Relaxed structures from a DFT study of the etch step (*O)3SiF + HF(g) + HF(g) → (*O)2SiF2 + *OH + HF(g) (HF breaking the Si-O back bond, with a second HF as the proton's relay) on amorphous SiO2 with 4.1 OH per nm²

They can include metastable forms and reference structures, such as a clean host or a free molecule. Learned potentials proposed many of the starting structures, and made any amorphous part.

A slab (FH11O59Si29), relaxed in r2SCAN+rVV10 with the first 34 atoms held:
100
Lattice="12.0481 0 0 -0.1842 12.0409 0 0 0 27.5" pbc="T T F"
H 6.495 8.504 6
H 1.397 2.37 6.221
H 5.891 4.253 6.189
H 11.44 11.547 6.235
O 0.269 11.591 6.618
O 0.771 2.226 6.933
O 8.161 3.645 7.092
H 10.633 4.226 7.212
Si 6.606 3.958 7.436
Si 6.571 8.685 7.449
Si 0.771 0.764 7.654
O 7.192 10.182 7.743
H 2.94 4.14 7.884
Si 9.444 3.98 8.027
O 5.941 2.668 8.148
O 7.549 7.546 8.092
O 5.076 8.57 8.086
O 2.237 0.405 8.21
O 6.488 5.182 8.481
O 9.145 0.083 8.704
O 11.695 0.874 8.784
O 9.067 5.368 8.81
O 3.884 10.753 8.875
O 9.703 2.679 8.951
Si 7.654 6.183 8.968
Si 7.948 10.878 9
Si 3.326 0.06 9.347
Si 10.2 1.178 9.301
Si 4.285 9.267 9.312
O 8.806 9.659 9.647
O 2.968 8.441 9.835
O 6.863 11.426 10.101
O 5.329 9.28 10.562
O 2.308 11.819 10.685
Si 3.014 4.294 9.33
O 3.005 5.89 9.459
O 4.472 1.165 9.661
Si 5.367 2.516 9.672
O 4.386 3.75 9.987
O 1.809 3.585 10.154
O 7.307 6.44 10.523
Si 2.851 7.019 10.573
O 6.521 2.62 10.828
O 10.338 1.094 10.904
Si 9.201 9.471 11.212
O 1.41 6.784 11.286
O 11.727 3.273 11.543
O 10.686 9.997 11.491
O 4.14 7.024 11.57
Si 1.297 3.305 11.668
O 9.002 7.961 11.715
Si 7.103 11.481 11.704
O 9.034 3.17 11.793
Si 10.45 2.362 11.917
Si 4.964 8.397 11.911
Si 7.599 2.433 12.031
Si 7.655 7.082 11.957
Si 2.012 0.278 12.143
O 7.94 0.855 12.07
O 8.189 10.364 12.104
O 1.947 1.911 12.219
O 0.335 11.78 12.373
O 6.41 7.994 12.498
O 1.696 4.563 12.644
Si 1.179 6.112 12.75
O 5.858 11.275 12.714
O 3.957 9.243 12.846
Si 11.43 10.567 12.806
O 7.952 6.001 13.101
O 0.231 9.305 13.348
O 2.767 11.616 13.268
O 10.741 1.821 13.401
O 11.721 6.119 13.362
O 7.129 2.749 13.556
O 1.963 7.163 13.725
O 10.368 11.213 13.879
Si 3.363 10.264 13.955
Si 1.162 8.445 14.365
H 7.981 10.271 14.369
Si 5.959 11.22 14.364
Si 10.344 0.693 14.476
Si 8.272 6.268 14.683
O 9.697 7.076 14.783
O 7.141 10.21 14.84
O 6.257 0.678 14.919
O 8.8 0.977 14.865
Si 7.404 1.803 14.859
Si 11.211 6.559 14.866
O 2.27 9.494 14.881
O 4.571 10.654 14.937
H 7.043 8.089 15.213
O 8.42 4.811 15.346
O 7.126 7.145 15.399
O 0.132 7.763 15.418
O 11.327 0.918 15.74
O 11.223 5.3 15.892
H 9.086 4.705 16.031
H -0.012 4.823 16.07
F 7.279 2.611 16.191
H 11.35 0.264 16.439

A slab (F3H13O59Si29), relaxed in r2SCAN+rVV10 with the first 34 atoms held:
104
Lattice="12.0481 0 0 -0.1842 12.0409 0 0 0 27.5" pbc="T T F"
H 6.495 8.504 6
H 1.397 2.37 6.221
H 5.891 4.253 6.189
H 11.44 11.547 6.235
O 0.269 11.591 6.618
O 0.771 2.226 6.933
O 8.161 3.645 7.092
H 10.633 4.226 7.212
Si 6.606 3.958 7.436
Si 6.571 8.685 7.449
Si 0.771 0.764 7.654
O 7.192 10.182 7.743
H 2.94 4.14 7.884
Si 9.444 3.98 8.027
O 5.941 2.668 8.148
O 7.549 7.546 8.092
O 5.076 8.57 8.086
O 2.237 0.405 8.21
O 6.488 5.182 8.481
O 9.145 0.083 8.704
O 11.695 0.874 8.784
O 9.067 5.368 8.81
O 3.884 10.753 8.875
O 9.703 2.679 8.951
Si 7.654 6.183 8.968
Si 7.948 10.878 9
Si 3.326 0.06 9.347
Si 10.2 1.178 9.301
Si 4.285 9.267 9.312
O 8.806 9.659 9.647
O 2.968 8.441 9.835
O 6.863 11.426 10.101
O 5.329 9.28 10.562
O 2.308 11.819 10.685
Si 3.021 4.299 9.329
O 3.034 5.895 9.457
O 4.471 1.161 9.656
Si 5.36 2.511 9.66
O 4.388 3.745 9.99
O 1.812 3.604 10.154
O 7.304 6.459 10.516
Si 2.857 7.021 10.57
O 6.535 2.598 10.783
O 10.347 1.103 10.902
Si 9.172 9.464 11.223
O 1.408 6.786 11.261
O 11.726 3.296 11.523
O 10.637 10.026 11.518
O 4.132 7.035 11.585
O 9.033 3.181 11.746
Si 1.293 3.321 11.666
O 8.997 7.956 11.747
Si 7.09 11.507 11.701
Si 10.454 2.382 11.907
Si 4.979 8.393 11.922
Si 7.61 2.437 11.981
Si 7.666 7.046 11.97
Si 1.992 0.286 12.135
O 7.973 0.86 12.061
O 8.109 10.324 12.112
O 1.942 1.921 12.21
O 0.31 11.804 12.355
O 6.416 7.949 12.523
O 1.689 4.582 12.642
Si 1.161 6.131 12.728
O 5.832 11.38 12.713
Si 11.386 10.619 12.825
O 4.016 9.262 12.882
O 7.983 5.885 13.021
O 11.692 6.144 13.308
O 2.739 11.608 13.256
O 10.745 1.86 13.391
O 0.189 9.363 13.383
O 7.061 2.782 13.469
O 1.918 7.197 13.709
O 10.313 11.282 13.863
H 7.686 10.06 14.002
Si 3.359 10.279 13.962
Si 1.119 8.476 14.372
Si 5.918 11.363 14.36
Si 10.332 0.758 14.492
Si 8.513 5.634 14.535
O 9.201 4.158 14.606
Si 7.404 1.927 14.818
O 7.198 10.411 14.766
O 8.792 1.116 14.875
Si 11.251 6.488 14.861
O 9.664 6.755 14.865
O 2.271 9.49 14.877
O 4.55 10.758 14.937
O 6.258 0.793 14.969
H 9.982 4.09 15.174
O 0.079 7.757 15.399
O 7.281 5.813 15.558
O 11.298 0.939 15.759
O 11.491 5.189 15.817
H 8.141 10.379 15.969
F 7.214 2.875 16.064
H 7.035 5.043 16.076
H 0.309 4.998 16.181
H 11.506 0.132 16.258
H 10.325 10.291 16.671
F 8.755 10.357 16.72
F 11.266 10.427 16.672

A slab (F3H13O59Si29), relaxed in r2SCAN+rVV10 with the first 34 atoms held:
104
Lattice="12.0481 0 0 -0.1842 12.0409 0 0 0 27.5" pbc="T T F"
H 6.495 8.504 6
H 1.397 2.37 6.221
H 5.891 4.253 6.189
H 11.44 11.547 6.235
O 0.269 11.591 6.618
O 0.771 2.226 6.933
O 8.161 3.645 7.092
H 10.633 4.226 7.212
Si 6.606 3.958 7.436
Si 6.571 8.685 7.449
Si 0.771 0.764 7.654
O 7.192 10.182 7.743
H 2.94 4.14 7.884
Si 9.444 3.98 8.027
O 5.941 2.668 8.148
O 7.549 7.546 8.092
O 5.076 8.57 8.086
O 2.237 0.405 8.21
O 6.488 5.182 8.481
O 9.145 0.083 8.704
O 11.695 0.874 8.784
O 9.067 5.368 8.81
O 3.884 10.753 8.875
O 9.703 2.679 8.951
Si 7.654 6.183 8.968
Si 7.948 10.878 9
Si 3.326 0.06 9.347
Si 10.2 1.178 9.301
Si 4.285 9.267 9.312
O 8.806 9.659 9.647
O 2.968 8.441 9.835
O 6.863 11.426 10.101
O 5.329 9.28 10.562
O 2.308 11.819 10.685
Si 3.02 4.299 9.329
O 3.031 5.895 9.459
O 4.471 1.161 9.656
Si 5.36 2.511 9.66
O 4.388 3.746 9.989
O 1.812 3.603 10.153
O 7.304 6.459 10.515
Si 2.856 7.021 10.572
O 6.535 2.598 10.782
O 10.346 1.103 10.901
Si 9.172 9.465 11.223
O 1.408 6.789 11.265
O 11.726 3.296 11.52
O 10.637 10.027 11.52
O 4.132 7.035 11.586
O 9.033 3.181 11.743
Si 1.292 3.321 11.665
O 8.998 7.956 11.747
Si 7.091 11.507 11.701
Si 10.453 2.382 11.905
Si 4.98 8.393 11.922
Si 7.609 2.437 11.98
Si 7.667 7.046 11.969
Si 1.992 0.286 12.135
O 7.972 0.861 12.061
O 8.109 10.324 12.112
O 1.941 1.922 12.209
O 0.31 11.804 12.354
O 6.416 7.948 12.524
O 1.687 4.583 12.642
Si 1.16 6.131 12.731
O 5.833 11.379 12.715
Si 11.386 10.62 12.826
O 4.017 9.262 12.883
O 7.986 5.883 13.017
O 11.69 6.143 13.313
O 2.74 11.609 13.255
O 10.746 1.86 13.388
O 0.189 9.364 13.383
O 7.061 2.783 13.468
O 1.916 7.197 13.713
O 10.316 11.284 13.867
H 7.686 10.056 14.013
Si 3.359 10.279 13.963
Si 1.118 8.478 14.374
Si 5.919 11.364 14.361
Si 10.334 0.761 14.492
Si 8.516 5.627 14.531
O 9.211 4.154 14.594
Si 7.405 1.928 14.816
O 7.201 10.418 14.774
O 8.794 1.12 14.874
Si 11.249 6.489 14.865
O 9.661 6.752 14.867
O 2.271 9.491 14.877
O 4.551 10.759 14.938
O 6.259 0.796 14.969
H 9.984 4.082 15.172
O 0.075 7.761 15.4
O 7.282 5.791 15.555
O 11.304 0.949 15.757
O 11.492 5.193 15.824
H 7.024 5.006 16.045
H 8.165 10.473 15.961
F 7.216 2.879 16.06
H 0.305 5.012 16.202
H 11.523 0.146 16.254
H 10.353 10.339 16.675
F 11.298 10.44 16.677
F 8.786 10.52 16.705

A slab (F3H13O59Si29), relaxed in r2SCAN+rVV10 with the first 34 atoms held:
104
Lattice="12.0481 0 0 -0.1842 12.0409 0 0 0 27.5" pbc="T T F"
H 6.495 8.504 6
H 1.397 2.37 6.221
H 5.891 4.253 6.189
H 11.44 11.547 6.235
O 0.269 11.591 6.618
O 0.771 2.226 6.933
O 8.161 3.645 7.092
H 10.633 4.226 7.212
Si 6.606 3.958 7.436
Si 6.571 8.685 7.449
Si 0.771 0.764 7.654
O 7.192 10.182 7.743
H 2.94 4.14 7.884
Si 9.444 3.98 8.027
O 5.941 2.668 8.148
O 7.549 7.546 8.092
O 5.076 8.57 8.086
O 2.237 0.405 8.21
O 6.488 5.182 8.481
O 9.145 0.083 8.704
O 11.695 0.874 8.784
O 9.067 5.368 8.81
O 3.884 10.753 8.875
O 9.703 2.679 8.951
Si 7.654 6.183 8.968
Si 7.948 10.878 9
Si 3.326 0.06 9.347
Si 10.2 1.178 9.301
Si 4.285 9.267 9.312
O 8.806 9.659 9.647
O 2.968 8.441 9.835
O 6.863 11.426 10.101
O 5.329 9.28 10.562
O 2.308 11.819 10.685
Si 3.017 4.301 9.329
O 3.04 5.897 9.452
O 4.472 1.16 9.656
Si 5.358 2.512 9.66
O 4.381 3.741 9.991
O 1.801 3.615 10.152
O 7.315 6.458 10.518
Si 2.86 7.02 10.567
O 6.535 2.61 10.781
O 10.336 1.093 10.903
O 1.405 6.784 11.245
Si 9.181 9.481 11.221
O 11.725 3.275 11.537
O 10.653 10.039 11.498
O 4.133 7.034 11.583
O 9.035 3.177 11.749
Si 1.293 3.324 11.666
O 9.008 7.97 11.747
Si 7.084 11.5 11.707
Si 10.449 2.366 11.91
Si 4.975 8.394 11.927
Si 7.604 2.442 11.981
Si 7.674 7.069 11.961
Si 2 0.296 12.134
O 7.949 0.866 12.076
O 8.137 10.348 12.108
O 1.96 1.932 12.206
O 0.306 11.838 12.347
O 6.416 7.945 12.521
O 1.665 4.592 12.641
Si 1.149 6.142 12.715
O 5.831 11.351 12.715
Si 11.399 10.635 12.801
O 4.004 9.262 12.878
O 8.01 5.907 13.018
O 11.671 6.184 13.286
O 0.213 9.387 13.35
O 2.733 11.61 13.256
O 10.721 1.841 13.402
O 7.075 2.817 13.473
O 1.906 7.213 13.688
O 10.326 11.275 13.859
Si 3.362 10.284 13.964
H 7.852 10.194 14.235
Si 1.123 8.494 14.349
Si 5.932 11.331 14.372
Si 10.289 0.729 14.49
Si 8.547 5.598 14.504
O 9.232 4.131 14.642
Si 7.367 1.916 14.804
F 4.776 6.24 14.835
O 6.211 0.807 14.915
O 8.767 1.117 14.895
Si 11.279 6.498 14.858
O 9.674 6.696 14.937
O 2.267 9.499 14.879
O 7.159 10.412 14.866
O 4.543 10.755 14.943
H 10.116 4.12 15.038
H 5.687 6.037 15.064
H 3.333 5.568 15.394
O 0.054 7.809 15.374
O 7.212 5.659 15.464
F 2.538 5.182 15.725
O 11.247 0.771 15.789
O 11.63 5.188 15.764
H 0.523 5.014 15.906
F 7.195 2.862 16.062
H 7.16 4.927 16.092
H 11.131 1.464 16.44

A slab (F2H12O59Si29), relaxed in r2SCAN+rVV10 with the first 34 atoms held:
102
Lattice="12.0481 0 0 -0.1842 12.0409 0 0 0 27.5" pbc="T T F"
H 6.495 8.504 6
H 1.397 2.37 6.221
H 5.891 4.253 6.189
H 11.44 11.547 6.235
O 0.269 11.591 6.618
O 0.771 2.226 6.933
O 8.161 3.645 7.092
H 10.633 4.226 7.212
Si 6.606 3.958 7.436
Si 6.571 8.685 7.449
Si 0.771 0.764 7.654
O 7.192 10.182 7.743
H 2.94 4.14 7.884
Si 9.444 3.98 8.027
O 5.941 2.668 8.148
O 7.549 7.546 8.092
O 5.076 8.57 8.086
O 2.237 0.405 8.21
O 6.488 5.182 8.481
O 9.145 0.083 8.704
O 11.695 0.874 8.784
O 9.067 5.368 8.81
O 3.884 10.753 8.875
O 9.703 2.679 8.951
Si 7.654 6.183 8.968
Si 7.948 10.878 9
Si 3.326 0.06 9.347
Si 10.2 1.178 9.301
Si 4.285 9.267 9.312
O 8.806 9.659 9.647
O 2.968 8.441 9.835
O 6.863 11.426 10.101
O 5.329 9.28 10.562
O 2.308 11.819 10.685
Si 2.952 4.265 9.352
O 2.966 5.864 9.491
Si 5.349 2.515 9.646
O 4.478 1.149 9.658
O 4.323 3.705 9.999
O 1.723 3.574 10.189
O 7.356 6.474 10.525
O 6.605 2.64 10.646
Si 2.864 7.019 10.585
O 10.262 1.034 10.905
Si 9.273 9.533 11.195
O 1.452 6.794 11.35
O 10.82 9.911 11.388
O 4.168 7.03 11.564
Si 1.286 3.242 11.728
Si 7.156 11.56 11.708
O 11.726 3.051 11.786
O 9.008 8.058 11.771
O 9.048 3.14 11.902
Si 4.993 8.397 11.912
Si 10.371 2.195 12.038
Si 7.51 2.57 11.992
Si 7.699 7.12 11.954
O 8.382 10.566 12.07
Si 2.067 0.272 12.157
O 7.756 0.982 12.182
O 2.047 1.895 12.251
O 0.377 11.779 12.339
O 6.438 7.997 12.501
O 1.683 4.523 12.67
Si 11.64 10.417 12.68
Si 1.214 6.077 12.787
O 5.979 11.161 12.756
O 4.024 9.229 12.897
O 8.041 6.031 13.073
O 0.592 9.214 13.076
O 6.696 3.247 13.188
O 2.815 11.599 13.279
O 11.739 6.143 13.355
O 10.422 1.482 13.485
O 2.037 7.043 13.827
H 7.199 3.651 13.917
O 10.647 10.857 13.897
Si 3.445 10.277 13.984
Si 1.286 8.418 14.315
H 7.984 9.803 14.311
Si 6.14 11.031 14.379
Si 10.724 0.315 14.55
Si 8.279 6.134 14.677
O 7.144 9.806 14.788
Si 11.292 6.554 14.887
O 9.718 6.851 14.934
O 2.36 9.476 14.909
O 4.663 10.731 14.947
O 6.893 0.351 15.05
O 8.249 4.566 15.1
O 0.052 0.729 15.298
O 0.094 7.907 15.294
H 7.048 7.903 15.341
O 7.135 6.946 15.461
O 9.498 0.229 15.605
O 11.566 5.352 15.936
H 0.368 0.179 16.018
H 8.303 4.268 16.009
Si 8.048 0.642 16.127
H 0.412 5.043 16.091
F 8.011 2.177 16.481
F 7.577 11.914 17.463

A slab (F2H12O59Si29), relaxed in r2SCAN+rVV10 with the first 34 atoms held:
102
Lattice="12.0481 0 0 -0.1842 12.0409 0 0 0 27.5" pbc="T T F"
H 6.495 8.504 6
H 1.397 2.37 6.221
H 5.891 4.253 6.189
H 11.44 11.547 6.235
O 0.269 11.591 6.618
O 0.771 2.226 6.933
O 8.161 3.645 7.092
H 10.633 4.226 7.212
Si 6.606 3.958 7.436
Si 6.571 8.685 7.449
Si 0.771 0.764 7.654
O 7.192 10.182 7.743
H 2.94 4.14 7.884
Si 9.444 3.98 8.027
O 5.941 2.668 8.148
O 7.549 7.546 8.092
O 5.076 8.57 8.086
O 2.237 0.405 8.21
O 6.488 5.182 8.481
O 9.145 0.083 8.704
O 11.695 0.874 8.784
O 9.067 5.368 8.81
O 3.884 10.753 8.875
O 9.703 2.679 8.951
Si 7.654 6.183 8.968
Si 7.948 10.878 9
Si 3.326 0.06 9.347
Si 10.2 1.178 9.301
Si 4.285 9.267 9.312
O 8.806 9.659 9.647
O 2.968 8.441 9.835
O 6.863 11.426 10.101
O 5.329 9.28 10.562
O 2.308 11.819 10.685
Si 2.947 4.272 9.35
O 2.971 5.869 9.491
Si 5.344 2.52 9.648
O 4.482 1.151 9.661
O 4.318 3.708 9.999
O 1.719 3.58 10.187
O 7.349 6.441 10.537
Si 2.866 7.021 10.589
O 6.573 2.672 10.7
O 10.267 1.038 10.903
Si 9.264 9.503 11.197
O 1.452 6.788 11.347
O 10.811 9.883 11.388
O 4.17 7.033 11.566
Si 1.278 3.248 11.725
O 9.012 8.014 11.737
Si 7.144 11.509 11.71
O 11.717 3.067 11.781
O 9.04 3.133 11.896
Si 4.983 8.411 11.915
Si 10.379 2.193 12.039
Si 7.537 2.512 11.986
Si 7.68 7.12 11.963
Si 2.046 0.27 12.149
O 8.358 10.518 12.066
O 7.792 0.936 12.164
O 2.029 1.895 12.244
O 0.358 11.768 12.304
O 6.438 8.039 12.481
O 1.678 4.523 12.671
Si 11.646 10.394 12.667
O 5.923 11.196 12.73
Si 1.213 6.08 12.789
O 3.992 9.238 12.88
O 0.613 9.202 13.058
O 7.962 6.087 13.159
O 6.815 3.059 13.333
O 2.784 11.606 13.278
O 11.739 6.15 13.357
O 10.427 1.481 13.484
O 2.049 7.038 13.822
O 10.681 10.837 13.897
Si 3.424 10.281 13.976
Si 1.297 8.413 14.31
Si 6.006 11.368 14.367
Si 10.746 0.294 14.533
Si 8.188 6.481 14.731
O 6.241 0.892 14.755
Si 6.664 2.433 14.802
Si 11.262 6.596 14.873
O 9.721 7.003 14.883
O 2.355 9.477 14.912
O 4.624 10.76 14.933
O 7.231 10.533 15
H 7.32 8.56 15.142
H 8.054 11.018 15.218
O 0.076 0.746 15.264
O 7.202 7.613 15.306
O 0.117 7.907 15.298
O 7.913 5.09 15.511
O 9.493 0.133 15.569
F 8.025 2.447 15.622
F 5.601 3.231 15.624
H 9.079 0.957 15.857
O 11.446 5.385 15.932
H 0.423 0.184 15.96
H 0.263 4.991 16.058
H 7.963 5.098 16.468

A slab (F2H12O59Si29), relaxed in r2SCAN+rVV10 with the first 34 atoms held:
102
Lattice="12.0481 0 0 -0.1842 12.0409 0 0 0 27.5" pbc="T T F"
H 6.495 8.504 6
H 1.397 2.37 6.221
H 5.891 4.253 6.189
H 11.44 11.547 6.235
O 0.269 11.591 6.618
O 0.771 2.226 6.933
O 8.161 3.645 7.092
H 10.633 4.226 7.212
Si 6.606 3.958 7.436
Si 6.571 8.685 7.449
Si 0.771 0.764 7.654
O 7.192 10.182 7.743
H 2.94 4.14 7.884
Si 9.444 3.98 8.027
O 5.941 2.668 8.148
O 7.549 7.546 8.092
O 5.076 8.57 8.086
O 2.237 0.405 8.21
O 6.488 5.182 8.481
O 9.145 0.083 8.704
O 11.695 0.874 8.784
O 9.067 5.368 8.81
O 3.884 10.753 8.875
O 9.703 2.679 8.951
Si 7.654 6.183 8.968
Si 7.948 10.878 9
Si 3.326 0.06 9.347
Si 10.2 1.178 9.301
Si 4.285 9.267 9.312
O 8.806 9.659 9.647
O 2.968 8.441 9.835
O 6.863 11.426 10.101
O 5.329 9.28 10.562
O 2.308 11.819 10.685
Si 2.951 4.266 9.352
O 2.987 5.866 9.495
Si 5.348 2.512 9.644
O 4.48 1.146 9.655
O 4.317 3.697 10.001
O 1.712 3.591 10.185
O 7.345 6.469 10.53
O 6.605 2.643 10.641
Si 2.868 7.02 10.585
O 10.256 1.039 10.904
Si 9.274 9.531 11.196
O 1.454 6.794 11.343
O 10.825 9.883 11.39
O 4.165 7.045 11.576
Si 1.273 3.252 11.723
Si 7.161 11.555 11.713
O 11.713 3.064 11.785
O 9.002 8.052 11.764
O 9.037 3.141 11.906
Si 4.983 8.414 11.917
Si 10.364 2.198 12.041
Si 7.501 2.567 11.99
Si 7.706 7.11 11.956
Si 2.039 0.281 12.142
O 8.397 10.577 12.055
O 7.741 0.982 12.187
O 2.031 1.904 12.237
O 0.348 11.789 12.287
O 6.44 8.005 12.514
O 1.682 4.527 12.668
Si 11.644 10.418 12.67
Si 1.218 6.083 12.782
O 5.989 11.137 12.759
O 4.046 9.248 12.928
O 8.03 6.037 13.095
O 0.618 9.23 13.064
O 6.678 3.247 13.181
O 11.742 6.146 13.348
O 2.765 11.602 13.271
O 10.418 1.485 13.487
O 2.04 7.05 13.822
H 7.195 3.625 13.916
O 10.685 10.867 13.903
H 6.926 8.968 13.983
Si 3.426 10.311 13.992
Si 1.291 8.428 14.31
Si 6.135 10.952 14.383
Si 10.79 0.328 14.544
Si 8.317 6.065 14.694
O 6.99 9.609 14.712
Si 11.318 6.543 14.889
O 2.362 9.481 14.916
O 4.617 10.844 14.938
O 8.312 4.478 15.047
O 9.738 6.8 14.962
O 7.04 0.157 15.106
O 0.162 0.761 15.199
O 0.096 7.912 15.284
O 7.173 6.817 15.543
O 9.645 0.267 15.686
H 7.212 7.772 15.675
H 0.522 0.226 15.91
H 8.357 4.151 15.948
O 11.629 5.342 15.928
H 0.472 5.001 16.022
Si 8.159 0.547 16.18
F 7.991 2.08 16.516
F 7.735 11.812 17.523

A slab (F2H12O59Si29), relaxed in r2SCAN+rVV10 with the first 34 atoms held:
102
Lattice="12.0481 0 0 -0.1842 12.0409 0 0 0 27.5" pbc="T T F"
H 6.495 8.504 6
H 1.397 2.37 6.221
H 5.891 4.253 6.189
H 11.44 11.547 6.235
O 0.269 11.591 6.618
O 0.771 2.226 6.933
O 8.161 3.645 7.092
H 10.633 4.226 7.212
Si 6.606 3.958 7.436
Si 6.571 8.685 7.449
Si 0.771 0.764 7.654
O 7.192 10.182 7.743
H 2.94 4.14 7.884
Si 9.444 3.98 8.027
O 5.941 2.668 8.148
O 7.549 7.546 8.092
O 5.076 8.57 8.086
O 2.237 0.405 8.21
O 6.488 5.182 8.481
O 9.145 0.083 8.704
O 11.695 0.874 8.784
O 9.067 5.368 8.81
O 3.884 10.753 8.875
O 9.703 2.679 8.951
Si 7.654 6.183 8.968
Si 7.948 10.878 9
Si 3.326 0.06 9.347
Si 10.2 1.178 9.301
Si 4.285 9.267 9.312
O 8.806 9.659 9.647
O 2.968 8.441 9.835
O 6.863 11.426 10.101
O 5.329 9.28 10.562
O 2.308 11.819 10.685
Si 2.947 4.271 9.351
O 2.976 5.869 9.491
Si 5.345 2.519 9.647
O 4.483 1.15 9.661
O 4.318 3.705 10
O 1.719 3.582 10.189
O 7.342 6.439 10.536
Si 2.87 7.021 10.589
O 6.576 2.673 10.697
O 10.271 1.038 10.903
Si 9.262 9.497 11.197
O 1.457 6.785 11.348
O 10.811 9.873 11.395
O 4.172 7.036 11.568
Si 1.279 3.248 11.727
O 9.008 8.006 11.73
Si 7.147 11.509 11.71
O 11.717 3.068 11.79
O 9.043 3.134 11.898
Si 4.985 8.414 11.917
Si 10.379 2.191 12.042
Si 7.54 2.512 11.982
Si 7.675 7.116 11.963
Si 2.043 0.267 12.148
O 8.357 10.514 12.066
O 7.802 0.936 12.155
O 2.025 1.892 12.244
O 0.358 11.758 12.304
O 6.44 8.045 12.482
O 1.683 4.52 12.676
Si 11.646 10.385 12.672
O 5.926 11.208 12.734
Si 1.226 6.08 12.793
O 3.998 9.245 12.884
O 0.61 9.193 13.072
O 7.947 6.082 13.16
O 6.815 3.052 13.329
O 2.782 11.607 13.278
O 11.753 6.151 13.362
O 10.422 1.476 13.486
O 2.066 7.038 13.82
O 10.684 10.832 13.902
Si 3.429 10.289 13.978
Si 1.315 8.409 14.317
Si 6.016 11.365 14.373
Si 10.737 0.287 14.537
Si 8.22 6.49 14.728
O 6.291 0.884 14.779
Si 6.695 2.43 14.804
Si 11.229 6.648 14.841
O 9.716 7.147 14.778
O 2.365 9.48 14.916
O 4.624 10.779 14.934
O 7.22 10.493 14.994
H 7.215 8.487 15.123
H 8.052 10.958 15.218
O 0.06 0.751 15.276
O 7.153 7.539 15.309
O 0.145 7.889 15.315
O 9.482 0.113 15.566
F 8.083 2.468 15.58
F 5.649 3.235 15.634
O 8.136 5.127 15.591
H 9.06 0.93 15.861
O 11.239 5.413 15.902
H 0.409 0.192 15.973
H 8.95 4.82 15.998
H -0.002 4.918 16.053
